Relaxed crystal structures

Sr5Tl3 (I4/mcm), relaxed in r2SCAN+rVV10:
{"group": "I4/mcm", "cell": {"a": 8.815, "c": 15.846}, "sites": [["Sr", "4c", 0, 0, 0], ["Sr", "16l", 0.1722, 0.6722, 0.1446], ["Tl", "4a", 0, 0, 0.25], ["Tl", "8h", 0.3779, 0.8779, 0]]}

Sr5Tl3 (I4/mcm), relaxed in PBEsol:
{"group": "I4/mcm", "cell": {"a": 8.698, "c": 15.982}, "sites": [["Sr", "4c", 0, 0, 0], ["Sr", "16l", 0.1721, 0.6721, 0.1459], ["Tl", "4a", 0, 0, 0.25], ["Tl", "8h", 0.3782, 0.8782, 0]]}

Ta5Ge3 (I4/mcm), relaxed in r2SCAN+rVV10:
{"group": "I4/mcm", "cell": {"a": 6.611, "c": 11.988}, "sites": [["Ta", "4c", 0, 0, 0], ["Ta", "16l", 0.1609, 0.6609, 0.1539], ["Ge", "4a", 0, 0, 0.25], ["Ge", "8h", 0.3641, 0.8641, 0]]}

Er5Tl3 (I4/mcm), relaxed in r2SCAN+rVV10:
{"group": "I4/mcm", "cell": {"a": 7.895, "c": 14.025}, "sites": [["Er", "4c", 0, 0, 0], ["Er", "16l", 0.1604, 0.6604, 0.1514], ["Tl", "4a", 0, 0, 0.25], ["Tl", "8h", 0.3647, 0.8647, 0]]}

Nb5Ge3 (I4/mcm), relaxed in r2SCAN+rVV10:
{"group": "I4/mcm", "cell": {"a": 6.67, "c": 11.997}, "sites": [["Nb", "4c", 0, 0, 0], ["Nb", "16l", 0.1633, 0.6633, 0.1522], ["Ge", "4a", 0, 0, 0.25], ["Ge", "8h", 0.3656, 0.8656, 0]]}

Sr5Ge3 (I4/mcm), relaxed in r2SCAN+rVV10:
{"group": "I4/mcm", "cell": {"a": 8.118, "c": 15.719}, "sites": [["Sr", "4c", 0, 0, 0], ["Sr", "16l", 0.1792, 0.6792, 0.14], ["Ge", "4a", 0, 0, 0.25], ["Ge", "8h", 0.387, 0.887, 0]]}
